Relaxed surfaces of MgTe (R-3m)

Miller indices refer to the conventional cell with roughly a = 4.2 Å, c = 51.3 Å. A slab's termination, or an adsorbate's site, needn't be the most stable one. Unless it was free, the lattice is the bulk crystal's, which may come from another functional.

A (1 1 -2 30) slab (40 Mg and 40 Te atoms), relaxed in r2SCAN+rVV10:
80
Lattice="7.2596 0 0 2.4199 27.0428 0 0 0 23.596" pbc="T T F"
Te 3.824 3.802 7.024
Te 5.899 9.249 6.98
Te 8.18 14.672 6.976
Te 6.226 20.087 7.045
Te 8.281 25.448 7.043
Mg 6.953 11.945 7.421
Mg 4.925 1.071 7.496
Mg 4.772 6.499 7.489
Mg 7.335 17.364 7.459
Mg 7.147 22.752 7.512
Te 7.366 2.1 8.389
Te 2.354 7.482 8.38
Te 4.64 13.044 8.427
Te 2.524 18.362 8.389
Te 4.726 23.763 8.445
Mg 3.195 15.518 8.496
Mg 1.553 4.62 8.557
Mg 3.739 10.145 8.566
Mg 3.953 20.899 8.585
Mg 3.292 26.275 8.593
Mg 7.168 8.701 9.536
Mg 4.873 3.306 9.709
Te 1.23 11.311 9.672
Mg 7.144 14.184 9.679
Mg 7.299 19.54 9.744
Te 6.223 5.914 9.786
Te 5.956 16.821 9.836
Mg 7.229 24.97 9.762
Te 3.508 0.522 9.856
Te 8.593 22.152 9.852
Mg 3.62 6.982 10.998
Mg 1.084 1.572 11.088
Mg 3.615 12.416 11.104
Mg 3.579 17.809 11.107
Te 2.473 4.27 11.219
Te 4.831 9.693 11.154
Te 2.348 15.1 11.167
Te 4.873 20.545 11.244
Mg 3.696 23.261 11.156
Te 2.366 25.902 11.245
Te 5.996 2.719 12.377
Te 1.264 8.13 12.351
Mg 7.193 10.771 12.44
Te 6.016 13.487 12.352
Te 8.541 18.932 12.429
Te 6.059 24.339 12.442
Mg 7.386 5.418 12.508
Mg 7.31 16.224 12.489
Mg 7.275 21.616 12.492
Mg 4.849 0.008 12.598
Te 4.961 6.467 13.74
Te 2.297 11.88 13.744
Te 2.246 1.075 13.81
Mg 3.661 9.062 13.833
Te 4.934 17.211 13.76
Mg 3.596 3.683 13.887
Mg 3.59 14.492 13.852
Mg 3.745 19.848 13.916
Te 2.4 22.721 13.924
Mg 3.722 25.331 14.06
Mg 6.917 2.369 15.039
Mg 7.598 7.757 15.003
Mg 6.936 13.133 15.011
Mg 7.15 23.887 15.03
Mg 7.695 18.514 15.1
Te 1.103 4.89 15.207
Te 6.164 10.269 15.151
Te 8.365 15.67 15.207
Te 6.249 20.988 15.169
Te 8.535 26.55 15.216
Mg 3.698 0.49 16.107
Mg 3.544 5.919 16.1
Mg 3.742 11.28 16.084
Mg 3.555 16.668 16.137
Mg 3.937 22.087 16.175
Te 4.646 3.187 16.572
Te 2.609 8.584 16.553
Te 4.663 13.945 16.551
Te 2.71 19.36 16.62
Te 4.99 24.783 16.616

A (0 1 -1 11) slab (40 Mg and 40 Te atoms), relaxed in r2SCAN+rVV10 with the first 30 atoms held:
80
Lattice="8.3826 0 0 2.0957 21.6626 0 0 0 25.7757" pbc="T T F"
Mg 4.191 10.372 10.786
Mg 8.383 10.372 10.786
Te 2.096 12.466 10.883
Te 6.287 12.466 10.883
Mg 2.096 1.263 11.361
Mg 6.287 1.263 11.361
Te 4.191 15.906 12.029
Te 8.383 15.906 12.029
Mg 2.096 17.998 12.124
Mg 6.287 17.998 12.124
Te 4.191 20.091 12.22
Te 8.383 20.091 12.22
Mg 4.191 13.071 12.888
Mg 8.383 13.071 12.888
Te 4.191 1.868 13.365
Te 8.383 1.868 13.365
Mg 2.096 3.962 13.463
Mg 6.287 3.962 13.463
Te 4.191 6.052 13.556
Te 8.383 6.052 13.556
Mg 2.096 8.142 13.65
Mg 6.287 8.142 13.65
Te 4.191 10.236 13.747
Te 8.383 10.236 13.747
Mg 2.096 20.696 14.225
Mg 6.287 20.696 14.225
Te 2.096 13.676 14.893
Te 6.287 13.676 14.893
Mg 4.191 15.768 14.988
Mg 8.383 15.768 14.988
Te 4.19 6.105 7.606
Te 8.383 6.163 7.581
Te 4.194 10.145 7.758
Te 8.384 10.42 7.798
Te 4.186 14.432 7.773
Mg 2.097 8.063 7.937
Mg 6.284 8.061 7.937
Te 8.377 14.502 7.925
Mg 8.38 17.14 7.961
Mg 2.242 12.308 8.064
Mg 6.14 12.312 8.063
Mg 4.19 3.566 8.806
Mg 8.385 3.589 8.796
Te 2.17 18.299 9.059
Te 6.212 18.301 9.061
Te 4.2 0.743 9.186
Te 8.372 0.754 9.18
Mg 4.188 20.358 9.343
Mg 8.384 20.24 9.428
Mg 2.234 15.181 9.83
Mg 6.142 15.183 9.828
Mg 4.191 6.321 10.502
Mg 8.383 6.324 10.494
Te 2.092 4.116 10.58
Te 6.292 4.113 10.578
Te 2.085 8.281 10.784
Te 6.298 8.279 10.785
Te 2.108 17.905 15.008
Te 6.275 17.905 15.007
Mg 1.938 10.983 16
Mg 6.446 10.982 16.002
Mg 4.175 1.721 16.211
Mg 8.398 1.739 16.21
Mg 4.2 5.93 16.315
Mg 8.377 5.793 16.378
Te 4.191 21.237 16.397
Te 8.385 21.302 16.391
Te 2.106 3.753 16.522
Te 6.274 3.759 16.514
Te 2.016 7.868 16.716
Te 6.369 7.88 16.715
Mg 4.192 18.388 16.843
Mg 8.382 18.516 16.768
Mg 1.935 13.997 17.701
Mg 6.451 13.997 17.7
Mg 4.189 9.045 17.797
Te 4.193 11.683 17.835
Te 4.192 15.778 17.942
Te 8.386 11.847 18.031
Te 8.384 16.05 17.991

A (01-12) slab (15 Mg and 15 Te atoms), relaxed in r2SCAN+rVV10:
30
Lattice="4.1913 0 0 0 17.2624 0 0 0 25.3414" pbc="T T F"
Te 0 2.644 7.161
Te 0 9.397 8.043
Mg 2.096 0.932 8.242
Mg 2.096 3.956 8.682
Te 0 16.159 8.961
Mg 2.096 7.726 9.186
Mg 2.096 10.747 9.54
Te 0 5.719 9.935
Mg 2.096 14.491 10.12
Te 0 12.525 10.787
Te 2.096 2.131 10.92
Mg 0 0.219 11.572
Te 2.096 8.955 11.816
Mg 0 3.675 12.239
Mg 0 7.105 12.671
Te 2.096 15.736 12.671
Mg 0 10.535 13.103
Te 2.096 5.255 13.526
Mg 0 13.99 13.769
Te 2.096 12.078 14.421
Te 0 1.684 14.554
Mg 2.096 16.981 15.221
Te 0 8.49 15.406
Mg 2.096 3.462 15.801
Mg 2.096 6.483 16.155
Te 0 15.313 16.38
Mg 2.096 10.254 16.659
Mg 2.096 13.278 17.1
Te 0 4.812 17.298
Te 0 11.566 18.181

A (0 1 -1 14) slab (20 Mg and 20 Te atoms), relaxed in r2SCAN+rVV10 with the first 20 atoms held:
40
Lattice="4.1913 0 0 0 24.0638 0 0 0 23.4298" pbc="T T F"
Te 2.096 7.157 9.738
Mg 0 9.225 10.084
Te 2.096 21.254 10.082
Mg 2.096 4.24 10.254
Te 2.096 11.288 10.426
Mg 0 23.32 10.426
Mg 2.096 18.337 10.597
Te 2.096 1.322 10.77
Mg 0 13.352 10.768
Te 2.096 15.42 11.113
Te 0 4.602 12.316
Mg 2.096 6.67 12.662
Te 0 18.699 12.66
Mg 0 1.685 12.832
Te 0 8.733 13.004
Mg 2.096 20.765 13.004
Mg 0 15.782 13.176
Mg 2.096 10.797 13.346
Te 0 22.831 13.348
Te 0 12.865 13.692
Te 0 9.541 7.131
Te 0 23.685 7.475
Mg 2.096 11.416 7.609
Te 0 13.768 7.776
Mg 2.096 1.519 7.95
Mg 0 6.75 7.915
Te 0 3.872 8.074
Mg 0 20.903 8.239
Mg 2.096 15.737 8.285
Te 0 18.03 8.394
Te 2.096 1.992 15.036
Mg 0 4.284 15.144
Mg 2.096 23.182 15.191
Te 2.096 16.15 15.356
Mg 2.096 13.271 15.515
Mg 0 18.502 15.48
Te 2.096 6.254 15.654
Mg 0 8.606 15.821
Te 2.096 20.4 15.955
Te 2.096 10.481 16.298

A (01-18) slab (40 Mg and 40 Te atoms), relaxed in r2SCAN+rVV10 with the first 36 atoms held:
80
Lattice="8.3826 0 0 0 19.6425 0 0 0 27.1648" pbc="T T F"
Te 2.096 14.866 11.582
Te 6.287 14.866 11.582
Te 0 2.961 11.793
Te 4.191 2.961 11.793
Mg 0 12.78 11.791
Mg 4.191 12.78 11.791
Mg 2.096 0.878 12.003
Mg 6.287 0.878 12.003
Te 2.096 10.699 12.003
Te 6.287 10.699 12.003
Mg 0 8.618 12.215
Mg 4.191 8.618 12.215
Te 0 18.437 12.214
Te 4.191 18.437 12.214
Te 2.096 6.532 12.424
Te 6.287 6.532 12.424
Mg 0 15.757 13.477
Mg 4.191 15.757 13.477
Mg 2.096 3.853 13.688
Mg 6.287 3.853 13.688
Te 0 13.078 14.741
Te 4.191 13.078 14.741
Mg 2.096 10.991 14.95
Mg 6.287 10.991 14.95
Te 2.096 1.173 14.951
Te 6.287 1.173 14.951
Te 0 8.91 15.162
Te 4.191 8.91 15.162
Mg 0 18.732 15.162
Mg 4.191 18.732 15.162
Mg 2.096 6.829 15.374
Mg 6.287 6.829 15.374
Te 2.096 16.648 15.372
Te 6.287 16.648 15.372
Te 0 4.743 15.583
Te 4.191 4.743 15.583
Mg 8.346 19.022 7.995
Mg 6.268 7.179 8.202
Te 8.375 16.39 8.249
Te 4.194 16.564 8.248
Te 6.298 4.547 8.467
Te 2.075 4.691 8.452
Te 4.209 12.367 8.72
Te 8.378 12.503 8.771
Mg 2.25 14.526 8.774
Mg 6.137 14.545 8.775
Te 2.189 0.541 8.954
Te 6.232 0.695 8.979
Mg 0.155 2.635 9.046
Mg 4.059 2.725 8.953
Te 0.073 8.403 9.154
Te 4.107 8.406 9.191
Mg 2.053 10.532 9.171
Mg 6.328 10.436 9.259
Mg 2.225 17.47 10.206
Mg 6.148 17.507 10.2
Mg 0.115 5.598 10.422
Mg 4.052 5.621 10.4
Mg 1.98 14.011 16.743
Mg 6.426 13.988 16.765
Mg 4.33 2.102 16.964
Mg 8.253 2.139 16.959
Mg 4.15 9.173 17.906
Mg 0.043 9.077 17.994
Te 2.023 11.207 18.01
Te 6.371 11.203 17.974
Mg 1.941 16.975 18.118
Mg 6.419 16.884 18.211
Te 4.246 18.914 18.186
Te 8.29 19.068 18.211
Mg 4.341 5.064 18.39
Mg 8.228 5.084 18.39
Te 2.101 7.107 18.394
Te 6.27 7.242 18.444
Te 0.021 14.918 18.713
Te 4.181 15.063 18.698
Te 6.284 3.046 18.917
Te 2.103 3.219 18.916
Mg 4.211 12.43 18.963
Mg 2.133 0.588 19.17
